Relaxed surfaces of ScTi2Sn (Cmcm)

Miller indices refer to the conventional cell with roughly a = 4.1 Å, b = 19.7 Å, c = 4.1 Å. A slab's termination, or an adsorbate's site, needn't be the most stable one. Unless it was free, the lattice is the bulk crystal's, which may come from another functional.

A (010) slab (4 Sc, 4 Sn and 8 Ti atoms), relaxed in r2SCAN+rVV10:
16
Lattice="4.0744 0 0 0 4.0686 0 0 0 32.0973" pbc="T T F"
Sc 0 3.051 7.589
Sn 2.037 1.017 7.95
Ti 0 1.017 10.139
Ti 2.037 3.051 10.167
Ti 2.037 1.017 12.109
Ti 0 3.051 12.15
Sn 2.037 3.051 14.267
Sc 0 1.017 14.838
Sc 2.037 3.051 17.259
Sn 0 1.017 17.83
Ti 2.037 1.017 19.947
Ti 0 3.051 19.989
Ti 0 1.017 21.931
Ti 2.037 3.051 21.958
Sn 0 3.051 24.148
Sc 2.037 1.017 24.508
